Relaxed crystal structures

Y2Si2O7 (C2/m), relaxed in r2SCAN0:
{"group": "C2/m", "cell": {"a": 6.851, "b": 8.962, "c": 4.71, "beta": 101.81}, "sites": [["Y", "4g", 0, 0.3068, 0], ["Si", "4i", 0.2176, 0, 0.4124], ["O", "2c", 0, 0, 0.5], ["O", "4i", 0.3795, 0, 0.7137], ["O", "8j", 0.2353, 0.1485, 0.2223]]}

Y8TcSi7O28 (Cm), relaxed in r2SCAN0:
{"group": "Cm", "cell": {"a": 12.803, "b": 9.006, "c": 10.566, "beta": 109.32}, "sites": [["Y", "4b", 0, 0.1878, 0], ["Y", "4b", 0.0024, 0.3062, 0.4876], ["Y", "4b", 0.2412, 0.2041, 0.7521], ["Y", "4b", 0.2502, 0.3082, 0.2447], ["Tc", "2a", 0.4585, 0, 0.7617], ["Si", "2a", 0.0041, 0, 0.7074], ["Si", "2a", 0.2442, 0, 0.0323], ["Si", "2a", 0.2613, 0, 0.4638], ["Si", "2a", 0.5067, 0, 0.2032], ["Si", "2a", 0.7441, 0, 0.5325], ["Si", "2a", 0.7479, 0, 0.9587], ["Si", "2a", 0.9985, 0, 0.2902], ["O", "2a", 0.0008, 0, 0.1388], ["O", "2a", 0.0135, 0, 0.8642], ["O", "2a", 0.1261, 0, 0.3952], ["O", "2a", 0.2371, 0, 0.8762], ["O", "2a", 0.2844, 0, 0.6279], ["O", "2a", 0.3764, 0, 0.1141], ["O", "2a", 0.495, 0, 0.6058], ["O", "2a", 0.5119, 0, 0.3573], ["O", "2a", 0.6208, 0, 0.8669], ["O", "2a", 0.7396, 0, 0.3778], ["O", "2a", 0.7594, 0, 0.1161], ["O", "2a", 0.8735, 0, 0.623], ["O", "4b", 0.0588, 0.1473, 0.6648], ["O", "4b", 0.0628, 0.3516, 0.1667], ["O", "4b", 0.1895, 0.1476, 0.0727], ["O", "4b", 0.1888, 0.3506, 0.5698], ["O", "4b", 0.3104, 0.3534, 0.9271], ["O", "4b", 0.3109, 0.1482, 0.4174], ["O", "4b", 0.4269, 0.1816, 0.8163], ["O", "4b", 0.4379, 0.3522, 0.3191]]}

Y8TiSi7O28 (Cm), no spin, relaxed in r2SCAN0:
{"group": "Cm", "cell": {"a": 12.823, "b": 8.99, "c": 10.542, "beta": 108.94}, "sites": [["Y", "4b", 0, 0.1898, 0], ["Y", "4b", 0.001, 0.3056, 0.491], ["Y", "4b", 0.2454, 0.1976, 0.7512], ["Y", "4b", 0.2493, 0.3071, 0.2483], ["Ti", "2a", 0.483, 0, 0.7769], ["Si", "2a", 0.0039, 0, 0.7092], ["Si", "2a", 0.2442, 0, 0.0354], ["Si", "2a", 0.258, 0, 0.4642], ["Si", "2a", 0.5057, 0, 0.206], ["Si", "2a", 0.7436, 0, 0.536], ["Si", "2a", 0.7573, 0, 0.9653], ["Si", "2a", 0.9957, 0, 0.2889], ["O", "2a", -0.0058, 0, 0.1355], ["O", "2a", 0.0121, 0, 0.8657], ["O", "2a", 0.1244, 0, 0.3861], ["O", "2a", 0.2358, 0, 0.8789], ["O", "2a", 0.2727, 0, 0.6239], ["O", "2a", 0.3757, 0, 0.1176], ["O", "2a", 0.4878, 0, 0.6107], ["O", "2a", 0.511, 0, 0.3605], ["O", "2a", 0.6278, 0, 0.8752], ["O", "2a", 0.7386, 0, 0.3809], ["O", "2a", 0.7621, 0, 0.1199], ["O", "2a", 0.8733, 0, 0.6247], ["O", "4b", 0.0591, 0.1481, 0.6682], ["O", "4b", 0.0624, 0.3519, 0.1691], ["O", "4b", 0.1891, 0.1478, 0.0757], ["O", "4b", 0.1873, 0.3517, 0.574], ["O", "4b", 0.3126, 0.3518, 0.9275], ["O", "4b", 0.3105, 0.1482, 0.4202], ["O", "4b", 0.4289, 0.1667, 0.8244], ["O", "4b", 0.4369, 0.352, 0.3218]]}

Y8OsSi7O28 (Cm), relaxed in r2SCAN0:
{"group": "Cm", "cell": {"a": 12.811, "b": 8.992, "c": 10.597, "beta": 109.44}, "sites": [["Y", "4b", 0, 0.1882, 0], ["Y", "4b", 0.0028, 0.3045, 0.4856], ["Y", "4b", 0.241, 0.2049, 0.7526], ["Y", "4b", 0.2499, 0.3082, 0.244], ["Os", "2a", 0.4576, 0, 0.7557], ["Si", "2a", 0.0035, 0, 0.7074], ["Si", "2a", 0.2439, 0, 0.0316], ["Si", "2a", 0.2614, 0, 0.4629], ["Si", "2a", 0.5064, 0, 0.203], ["Si", "2a", 0.7438, 0, 0.5317], ["Si", "2a", 0.7468, 0, 0.9579], ["Si", "2a", 0.9985, 0, 0.2891], ["O", "2a", 0.0011, 0, 0.1387], ["O", "2a", 0.0129, 0, 0.8637], ["O", "2a", 0.1261, 0, 0.3947], ["O", "2a", 0.2355, 0, 0.8755], ["O", "2a", 0.2846, 0, 0.6264], ["O", "2a", 0.3762, 0, 0.1131], ["O", "2a", 0.4986, 0, 0.6056], ["O", "2a", 0.5114, 0, 0.3566], ["O", "2a", 0.6204, 0, 0.8653], ["O", "2a", 0.74, 0, 0.3777], ["O", "2a", 0.7581, 0, 0.1151], ["O", "2a", 0.8728, 0, 0.6234], ["O", "4b", 0.0577, 0.1477, 0.6642], ["O", "4b", 0.0628, 0.3512, 0.1676], ["O", "4b", 0.1895, 0.1476, 0.0725], ["O", "4b", 0.1886, 0.3501, 0.5687], ["O", "4b", 0.3103, 0.3535, 0.9273], ["O", "4b", 0.3116, 0.1481, 0.4171], ["O", "4b", 0.4251, 0.1786, 0.8204], ["O", "4b", 0.4377, 0.3523, 0.3179]]}

Y8WSi7O28 (Cm), relaxed in r2SCAN0:
{"group": "Cm", "cell": {"a": 12.852, "b": 9.005, "c": 10.614, "beta": 109.64}, "sites": [["Y", "4b", 0, 0.1874, 0], ["Y", "4b", 0.0037, 0.3051, 0.485], ["Y", "4b", 0.2417, 0.2048, 0.7537], ["Y", "4b", 0.2499, 0.308, 0.2449], ["W", "2a", 0.4625, 0, 0.7593], ["Si", "2a", 0.0042, 0, 0.7076], ["Si", "2a", 0.2442, 0, 0.0319], ["Si", "2a", 0.2612, 0, 0.463], ["Si", "2a", 0.5065, 0, 0.202], ["Si", "2a", 0.7445, 0, 0.5327], ["Si", "2a", 0.7501, 0, 0.9611], ["Si", "2a", 0.9982, 0, 0.2891], ["O", "2a", 0.0003, 0, 0.1387], ["O", "2a", 0.0136, 0, 0.8638], ["O", "2a", 0.1259, 0, 0.3942], ["O", "2a", 0.2351, 0, 0.8757], ["O", "2a", 0.285, 0, 0.6265], ["O", "2a", 0.3765, 0, 0.1124], ["O", "2a", 0.4977, 0, 0.6025], ["O", "2a", 0.5119, 0, 0.3555], ["O", "2a", 0.6235, 0, 0.8662], ["O", "2a", 0.7399, 0, 0.3785], ["O", "2a", 0.7582, 0, 0.1165], ["O", "2a", 0.8735, 0, 0.6235], ["O", "4b", 0.0581, 0.148, 0.6647], ["O", "4b", 0.063, 0.3515, 0.1667], ["O", "4b", 0.1892, 0.3506, 0.57], ["O", "4b", 0.19, 0.1475, 0.0731], ["O", "4b", 0.3114, 0.1478, 0.4172], ["O", "4b", 0.311, 0.3532, 0.9294], ["O", "4b", 0.4241, 0.1799, 0.8223], ["O", "4b", 0.4375, 0.3525, 0.3178]]}

Y8Si7O25(SO3) (Cm), relaxed in r2SCAN0:
{"group": "Cm", "cell": {"a": 12.966, "b": 8.692, "c": 10.448, "beta": 107.68}, "sites": [["Y", "4b", 0, 0.1944, 0], ["Y", "4b", 0.0148, 0.2859, 0.4919], ["Y", "4b", 0.244, 0.3003, 0.2433], ["Y", "4b", 0.2579, 0.1985, 0.7494], ["Si", "2a", 0.0142, 0, 0.7137], ["Si", "2a", 0.2466, 0, 0.0322], ["Si", "2a", 0.5004, 0, 0.777], ["Si", "2a", 0.5024, 0, 0.2115], ["Si", "2a", 0.7537, 0, 0.9598], ["Si", "2a", 0.7566, 0, 0.5344], ["Si", "2a", 0.9758, 0, 0.2904], ["S", "2a", 0.2652, 0, 0.4509], ["O", "2a", 0.006, 0, 0.1491], ["O", "2a", 0.0094, 0, 0.8662], ["O", "2a", 0.06, 0, 0.4385], ["O", "2a", 0.2488, 0, 0.8791], ["O", "2a", 0.2746, 0, 0.6004], ["O", "2a", 0.3731, 0, 0.1275], ["O", "2a", 0.5023, 0, 0.6243], ["O", "2a", 0.5154, 0, 0.3688], ["O", "2a", 0.6282, 0, 0.8679], ["O", "2a", 0.7453, 0, 0.3775], ["O", "2a", 0.7524, 0, 0.1126], ["O", "2a", 0.8866, 0, 0.617], ["O", "4b", 0.0604, 0.3499, 0.1726], ["O", "4b", 0.0742, 0.1544, 0.6856], ["O", "4b", 0.1863, 0.1507, 0.0659], ["O", "4b", 0.1999, 0.3469, 0.5708], ["O", "4b", 0.3153, 0.3503, 0.925], ["O", "4b", 0.3291, 0.1425, 0.4336], ["O", "4b", 0.4162, 0.3341, 0.2942], ["O", "4b", 0.4415, 0.1499, 0.8188]]}

Y8Si6BPO28 (Cm), no spin, relaxed in r2SCAN0:
{"group": "Cm", "cell": {"a": 12.578, "b": 8.931, "c": 10.361, "beta": 107.68}, "sites": [["Y", "4b", 0, 0.1923, 0], ["Y", "4b", -0.0088, 0.3092, 0.4957], ["Y", "4b", 0.2494, 0.2957, 0.2554], ["Y", "4b", 0.2466, 0.1878, 0.7298], ["Si", "2a", 0.0019, 0, 0.7082], ["Si", "2a", 0.2432, 0, 0.0286], ["Si", "2a", 0.4912, 0, 0.7878], ["Si", "2a", 0.5052, 0, 0.2071], ["P", "2a", 0.7505, 0, 0.9582], ["Si", "2a", 0.7395, 0, 0.531], ["Si", "2a", 1.0008, 0, 0.2918], ["B", "2a", 0.2532, 0, 0.4559], ["O", "2a", -0.0116, 0, 0.1303], ["O", "2a", 0.0068, 0, 0.8656], ["O", "2a", 0.131, 0, 0.3736], ["O", "2a", 0.2358, 0, 0.8708], ["O", "2a", 0.2592, 0, 0.6011], ["O", "2a", 0.3753, 0, 0.1134], ["O", "2a", 0.4952, 0, 0.6363], ["O", "2a", 0.5073, 0, 0.3624], ["O", "2a", 0.624, 0, 0.8829], ["O", "2a", 0.7385, 0, 0.3755], ["O", "2a", 0.7607, 0, 0.1075], ["O", "2a", 0.8698, 0, 0.6235], ["O", "4b", 0.0631, 0.3509, 0.1698], ["O", "4b", 0.0579, 0.1494, 0.6692], ["O", "4b", 0.1874, 0.1495, 0.0695], ["O", "4b", 0.1816, 0.3516, 0.5675], ["O", "4b", 0.3017, 0.3597, 0.9161], ["O", "4b", 0.3068, 0.1369, 0.4225], ["O", "4b", 0.4365, 0.3518, 0.3241], ["O", "4b", 0.4359, 0.1495, 0.8268]]}

Y8TcSi7O28 (Cm), relaxed in revTPSS:
{"group": "Cm", "cell": {"a": 12.914, "b": 9.054, "c": 10.711, "beta": 109.48}, "sites": [["Y", "4b", 0, 0.1893, 0], ["Y", "4b", 0.0029, 0.3025, 0.4852], ["Y", "4b", 0.2421, 0.2037, 0.7533], ["Y", "4b", 0.2495, 0.3078, 0.2446], ["Tc", "2a", 0.462, 0, 0.7549], ["Si", "2a", 0.0039, 0, 0.7085], ["Si", "2a", 0.2432, 0, 0.0317], ["Si", "2a", 0.2617, 0, 0.4635], ["Si", "2a", 0.5066, 0, 0.2041], ["Si", "2a", 0.7429, 0, 0.5322], ["Si", "2a", 0.7487, 0, 0.9602], ["Si", "2a", 0.9976, 0, 0.2878], ["O", "2a", 0.0128, 0, 0.8651], ["O", "2a", 0.1257, 0, 0.3938], ["O", "2a", 0.2333, 0, 0.8748], ["O", "2a", 0.284, 0, 0.6267], ["O", "2a", 0.3761, 0, 0.1132], ["O", "2a", 0.4968, 0, 0.6039], ["O", "2a", 0.5115, 0, 0.3582], ["O", "2a", 0.6205, 0, 0.8705], ["O", "2a", 0.7393, 0, 0.3779], ["O", "2a", 0.76, 0, 0.1177], ["O", "2a", 0.8723, 0, 0.6245], ["O", "2a", 0.9996, 0, 0.137], ["O", "4b", 0.0576, 0.149, 0.6649], ["O", "4b", 0.0634, 0.3502, 0.169], ["O", "4b", 0.1874, 0.3495, 0.5699], ["O", "4b", 0.189, 0.1487, 0.0734], ["O", "4b", 0.3109, 0.3527, 0.9274], ["O", "4b", 0.3124, 0.149, 0.4178], ["O", "4b", 0.4239, 0.172, 0.8269], ["O", "4b", 0.437, 0.3516, 0.3177]]}

Y8OsSi7O28 (Cm), relaxed in revTPSS:
{"group": "Cm", "cell": {"a": 12.903, "b": 9.064, "c": 10.693, "beta": 109.45}, "sites": [["Y", "4b", 0, 0.1884, 0], ["Y", "4b", 0.0024, 0.3042, 0.4858], ["Y", "4b", 0.2413, 0.2043, 0.7518], ["Y", "4b", 0.2498, 0.3083, 0.2435], ["Os", "2a", 0.4566, 0, 0.7551], ["Si", "2a", 0.004, 0, 0.7076], ["Si", "2a", 0.2432, 0, 0.031], ["Si", "2a", 0.2618, 0, 0.4619], ["Si", "2a", 0.5069, 0, 0.2035], ["Si", "2a", 0.743, 0, 0.5311], ["Si", "2a", 0.7466, 0, 0.9573], ["Si", "2a", 0.9978, 0, 0.2882], ["O", "2a", 0.0134, 0, 0.8647], ["O", "2a", 0.1259, 0, 0.3938], ["O", "2a", 0.235, 0, 0.8743], ["O", "2a", 0.2834, 0, 0.6258], ["O", "2a", 0.3762, 0, 0.1129], ["O", "2a", 0.4988, 0, 0.6054], ["O", "2a", 0.5119, 0, 0.3579], ["O", "2a", 0.6192, 0, 0.8656], ["O", "2a", 0.7394, 0, 0.3764], ["O", "2a", 0.7589, 0, 0.1156], ["O", "2a", 0.8725, 0, 0.6235], ["O", "2a", 0.9999, 0, 0.137], ["O", "4b", 0.058, 0.1485, 0.664], ["O", "4b", 0.0632, 0.3504, 0.1675], ["O", "4b", 0.1879, 0.349, 0.5682], ["O", "4b", 0.1889, 0.1485, 0.0725], ["O", "4b", 0.3103, 0.3527, 0.9263], ["O", "4b", 0.3121, 0.1491, 0.4164], ["O", "4b", 0.4253, 0.1806, 0.8195], ["O", "4b", 0.4372, 0.3514, 0.3178]]}

Y8OsSi7O28 (Cm), relaxed in r2SCAN0:
{"group": "Cm", "cell": {"a": 12.72, "b": 9.116, "c": 10.457, "beta": 109.06}, "sites": [["Y", "4b", 0, 0.1859, 0], ["Y", "4b", 0.0032, 0.3069, 0.4934], ["Y", "4b", 0.2444, 0.204, 0.7536], ["Y", "4b", 0.251, 0.3088, 0.2472], ["Os", "2a", 0.455, 0, 0.7706], ["Si", "2a", 0.0071, 0, 0.7083], ["Si", "2a", 0.2453, 0, 0.0361], ["Si", "2a", 0.2634, 0, 0.4651], ["Si", "2a", 0.5085, 0, 0.2068], ["Si", "2a", 0.7456, 0, 0.5356], ["Si", "2a", 0.745, 0, 0.9618], ["Si", "2a", 0.9993, 0, 0.2945], ["O", "2a", 0.0008, 0, 0.1409], ["O", "2a", 0.0173, 0, 0.867], ["O", "2a", 0.128, 0, 0.3993], ["O", "2a", 0.2438, 0, 0.8802], ["O", "2a", 0.289, 0, 0.6326], ["O", "2a", 0.377, 0, 0.1213], ["O", "2a", 0.4944, 0, 0.612], ["O", "2a", 0.5151, 0, 0.3631], ["O", "2a", 0.6132, 0, 0.8841], ["O", "2a", 0.7394, 0, 0.3789], ["O", "2a", 0.763, 0, 0.122], ["O", "2a", 0.8761, 0, 0.6232], ["O", "4b", 0.0633, 0.1445, 0.6654], ["O", "4b", 0.0626, 0.3526, 0.1668], ["O", "4b", 0.1899, 0.1467, 0.0752], ["O", "4b", 0.1903, 0.3524, 0.574], ["O", "4b", 0.306, 0.3555, 0.9264], ["O", "4b", 0.312, 0.1475, 0.4192], ["O", "4b", 0.4307, 0.1988, 0.8059], ["O", "4b", 0.4397, 0.3529, 0.3246]]}

Y8Si7O25(NO3) (Cm), relaxed in r2SCAN0:
{"group": "Cm", "cell": {"a": 12.844, "b": 8.71, "c": 10.397, "beta": 106.84}, "sites": [["Y", "4b", 0, 0.1946, 0], ["Y", "4b", 0.0159, 0.2914, 0.4941], ["Y", "4b", 0.2438, 0.2967, 0.25], ["Y", "4b", 0.2594, 0.1981, 0.7487], ["Si", "2a", 0.0146, 0, 0.7127], ["Si", "2a", 0.2464, 0, 0.0334], ["Si", "2a", 0.5024, 0, 0.2113], ["Si", "2a", 0.502, 0, 0.7801], ["Si", "2a", 0.7549, 0, 0.9637], ["Si", "2a", 0.7569, 0, 0.5361], ["Si", "2a", 0.9808, 0, 0.2922], ["N", "2a", 0.292, 0, 0.4815], ["O", "2a", 0.01, 0, 0.8655], ["O", "2a", 0.0872, 0, 0.4154], ["O", "2a", 0.2479, 0, 0.879], ["O", "2a", 0.2867, 0, 0.6048], ["O", "2a", 0.3734, 0, 0.1268], ["O", "2a", 0.5049, 0, 0.6267], ["O", "2a", 0.5141, 0, 0.3688], ["O", "2a", 0.6286, 0, 0.8726], ["O", "2a", 0.7416, 0, 0.3782], ["O", "2a", 0.7538, 0, 0.1176], ["O", "2a", 0.8876, 0, 0.6152], ["O", "2a", 0.9928, 0, 0.1397], ["O", "4b", 0.06, 0.3485, 0.1739], ["O", "4b", 0.0747, 0.1526, 0.6815], ["O", "4b", 0.1866, 0.1504, 0.0693], ["O", "4b", 0.2002, 0.3482, 0.574], ["O", "4b", 0.3146, 0.3497, 0.9249], ["O", "4b", 0.3227, 0.1286, 0.4375], ["O", "4b", 0.4178, 0.34, 0.3114], ["O", "4b", 0.4428, 0.1505, 0.8204]]}

Y8Si7CO28 (Cm), relaxed in r2SCAN0:
{"group": "Cm", "cell": {"a": 12.584, "b": 8.914, "c": 10.364, "beta": 107.79}, "sites": [["Y", "4b", 0, 0.1901, 0], ["Y", "4b", 0.0038, 0.3062, 0.4987], ["Y", "4b", 0.2552, 0.1984, 0.75], ["Y", "4b", 0.2546, 0.3069, 0.2388], ["Si", "2a", 0.011, 0, 0.709], ["Si", "2a", 0.2467, 0, 0.0338], ["Si", "2a", 0.2606, 0, 0.4619], ["Si", "2a", 0.5081, 0, 0.7945], ["Si", "2a", 0.5096, 0, 0.2104], ["Si", "2a", 0.749, 0, 0.5299], ["Si", "2a", 0.9996, 0, 0.289], ["C", "2a", 0.7579, 0, 0.9567], ["O", "2a", 0.0119, 0, 0.8643], ["O", "2a", 0.1278, 0, 0.383], ["O", "2a", 0.2451, 0, 0.8785], ["O", "2a", 0.2696, 0, 0.6203], ["O", "2a", 0.3771, 0, 0.1255], ["O", "2a", 0.4976, 0, 0.6348], ["O", "2a", 0.516, 0, 0.3677], ["O", "2a", 0.6415, 0, 0.8757], ["O", "2a", 0.7425, 0, 0.3718], ["O", "2a", 0.7624, 0, 0.0906], ["O", "2a", 0.8814, 0, 0.6148], ["O", "2a", 0.9988, 0, 0.1345], ["O", "4b", 0.0656, 0.3508, 0.1705], ["O", "4b", 0.069, 0.1497, 0.6728], ["O", "4b", 0.1884, 0.1487, 0.0698], ["O", "4b", 0.1937, 0.3504, 0.5711], ["O", "4b", 0.307, 0.3717, 0.9236], ["O", "4b", 0.3149, 0.149, 0.4174], ["O", "4b", 0.4403, 0.3505, 0.3224], ["O", "4b", 0.4463, 0.1482, 0.8308]]}

Y8MoSi7O28 (Cm), relaxed in r2SCAN0:
{"group": "Cm", "cell": {"a": 12.839, "b": 9.003, "c": 10.606, "beta": 109.51}, "sites": [["Y", "4b", 0, 0.1877, 0], ["Y", "4b", 0.0033, 0.3049, 0.4854], ["Y", "4b", 0.2417, 0.2044, 0.7536], ["Y", "4b", 0.2499, 0.3079, 0.2451], ["Mo", "2a", 0.463, 0, 0.7599], ["Si", "2a", 0.004, 0, 0.7077], ["Si", "2a", 0.2442, 0, 0.0322], ["Si", "2a", 0.2611, 0, 0.4635], ["Si", "2a", 0.5065, 0, 0.2024], ["Si", "2a", 0.7443, 0, 0.533], ["Si", "2a", 0.7502, 0, 0.9615], ["Si", "2a", 0.9982, 0, 0.2892], ["O", "2a", 0.0003, 0, 0.1387], ["O", "2a", 0.0134, 0, 0.864], ["O", "2a", 0.1258, 0, 0.3943], ["O", "2a", 0.2353, 0, 0.876], ["O", "2a", 0.2845, 0, 0.6268], ["O", "2a", 0.3764, 0, 0.1129], ["O", "2a", 0.495, 0, 0.6022], ["O", "2a", 0.5117, 0, 0.356], ["O", "2a", 0.6232, 0, 0.8684], ["O", "2a", 0.7397, 0, 0.3787], ["O", "2a", 0.7592, 0, 0.1172], ["O", "2a", 0.8733, 0, 0.6237], ["O", "4b", 0.0581, 0.1479, 0.6648], ["O", "4b", 0.063, 0.3515, 0.167], ["O", "4b", 0.1888, 0.3508, 0.5705], ["O", "4b", 0.1899, 0.1475, 0.0732], ["O", "4b", 0.3111, 0.148, 0.4175], ["O", "4b", 0.311, 0.3533, 0.9291], ["O", "4b", 0.4245, 0.1787, 0.8223], ["O", "4b", 0.4375, 0.3524, 0.3181]]}

Y8GeSi7O28 (Cm), relaxed in r2SCAN0:
{"group": "Cm", "cell": {"a": 12.789, "b": 8.978, "c": 10.498, "beta": 108.52}, "sites": [["Y", "4b", 0, 0.1911, 0], ["Y", "4b", 0.0003, 0.3058, 0.5057], ["Y", "4b", 0.2508, 0.1929, 0.7515], ["Y", "4b", 0.2534, 0.3047, 0.2501], ["Ge", "2a", 0.5108, 0, 0.2176], ["Si", "2a", 0.0056, 0, 0.7122], ["Si", "2a", 0.2426, 0, 0.0369], ["Si", "2a", 0.2567, 0, 0.4634], ["Si", "2a", 0.4949, 0, 0.7918], ["Si", "2a", 0.7441, 0, 0.5378], ["Si", "2a", 0.7559, 0, 0.9637], ["Si", "2a", 0.9962, 0, 0.2901], ["O", "2a", 0.009, 0, 0.867], ["O", "2a", 0.1268, 0, 0.3752], ["O", "2a", 0.2383, 0, 0.8817], ["O", "2a", 0.2617, 0, 0.619], ["O", "2a", 0.3713, 0, 0.1267], ["O", "2a", 0.4897, 0, 0.6365], ["O", "2a", 0.5134, 0, 0.3818], ["O", "2a", 0.6249, 0, 0.8797], ["O", "2a", 0.7355, 0, 0.3803], ["O", "2a", 0.7634, 0, 0.1202], ["O", "2a", 0.8761, 0, 0.6206], ["O", "2a", 0.9886, 0, 0.1335], ["O", "4b", 0.0633, 0.1482, 0.6766], ["O", "4b", 0.0677, 0.3412, 0.1745], ["O", "4b", 0.1868, 0.1486, 0.0749], ["O", "4b", 0.1896, 0.3516, 0.5793], ["O", "4b", 0.3116, 0.3519, 0.9241], ["O", "4b", 0.3133, 0.1485, 0.4254], ["O", "4b", 0.438, 0.1482, 0.8294], ["O", "4b", 0.4406, 0.3516, 0.3301]]}

Y8RuSi7O28 (Cm), relaxed in r2SCAN0:
{"group": "Cm", "cell": {"a": 12.793, "b": 8.99, "c": 10.58, "beta": 109.32}, "sites": [["Y", "4b", 0, 0.1887, 0], ["Y", "4b", 0.0022, 0.3044, 0.4866], ["Y", "4b", 0.2411, 0.2043, 0.7525], ["Y", "4b", 0.2499, 0.3082, 0.2442], ["Ru", "2a", 0.4587, 0, 0.7571], ["Si", "2a", 0.0034, 0, 0.7076], ["Si", "2a", 0.2439, 0, 0.0319], ["Si", "2a", 0.2616, 0, 0.464], ["Si", "2a", 0.5063, 0, 0.2037], ["Si", "2a", 0.7435, 0, 0.5321], ["Si", "2a", 0.7468, 0, 0.9577], ["Si", "2a", 0.9988, 0, 0.2897], ["O", "2a", 0.0015, 0, 0.139], ["O", "2a", 0.0126, 0, 0.864], ["O", "2a", 0.1261, 0, 0.3959], ["O", "2a", 0.2356, 0, 0.8758], ["O", "2a", 0.2855, 0, 0.6278], ["O", "2a", 0.3761, 0, 0.1138], ["O", "2a", 0.4954, 0, 0.6059], ["O", "2a", 0.5111, 0, 0.3575], ["O", "2a", 0.62, 0, 0.8663], ["O", "2a", 0.7397, 0, 0.3779], ["O", "2a", 0.7587, 0, 0.1153], ["O", "2a", 0.8726, 0, 0.6235], ["O", "4b", 0.0578, 0.1476, 0.6646], ["O", "4b", 0.0627, 0.3512, 0.1681], ["O", "4b", 0.188, 0.3503, 0.5692], ["O", "4b", 0.1893, 0.1478, 0.0726], ["O", "4b", 0.3105, 0.3535, 0.9268], ["O", "4b", 0.3112, 0.1483, 0.4173], ["O", "4b", 0.4257, 0.1758, 0.8206], ["O", "4b", 0.4378, 0.3523, 0.3185]]}

Y8RuSi7O28 (Cm), relaxed in r2SCAN0:
{"group": "Cm", "cell": {"a": 12.713, "b": 9.107, "c": 10.444, "beta": 108.99}, "sites": [["Y", "4b", 0, 0.1866, 0], ["Y", "4b", 0.0027, 0.3068, 0.4942], ["Y", "4b", 0.2444, 0.2038, 0.7533], ["Y", "4b", 0.251, 0.3086, 0.2474], ["Ru", "2a", 0.4564, 0, 0.7713], ["Si", "2a", 0.0068, 0, 0.7085], ["Si", "2a", 0.2454, 0, 0.0361], ["Si", "2a", 0.2634, 0, 0.4666], ["Si", "2a", 0.5084, 0, 0.2076], ["Si", "2a", 0.7453, 0, 0.5356], ["Si", "2a", 0.7451, 0, 0.9616], ["Si", "2a", 0.9994, 0, 0.2949], ["O", "2a", 0.0009, 0, 0.141], ["O", "2a", 0.017, 0, 0.8672], ["O", "2a", 0.128, 0, 0.3999], ["O", "2a", 0.2444, 0, 0.8803], ["O", "2a", 0.2891, 0, 0.6339], ["O", "2a", 0.3769, 0, 0.1221], ["O", "2a", 0.4948, 0, 0.6143], ["O", "2a", 0.5148, 0, 0.3639], ["O", "2a", 0.6132, 0, 0.884], ["O", "2a", 0.7393, 0, 0.3789], ["O", "2a", 0.763, 0, 0.122], ["O", "2a", 0.8758, 0, 0.6234], ["O", "4b", 0.0631, 0.1446, 0.6658], ["O", "4b", 0.0626, 0.3524, 0.1675], ["O", "4b", 0.1899, 0.3523, 0.5739], ["O", "4b", 0.1898, 0.1469, 0.075], ["O", "4b", 0.3064, 0.3554, 0.9262], ["O", "4b", 0.312, 0.1475, 0.4202], ["O", "4b", 0.4308, 0.196, 0.8062], ["O", "4b", 0.4397, 0.3528, 0.325]]}
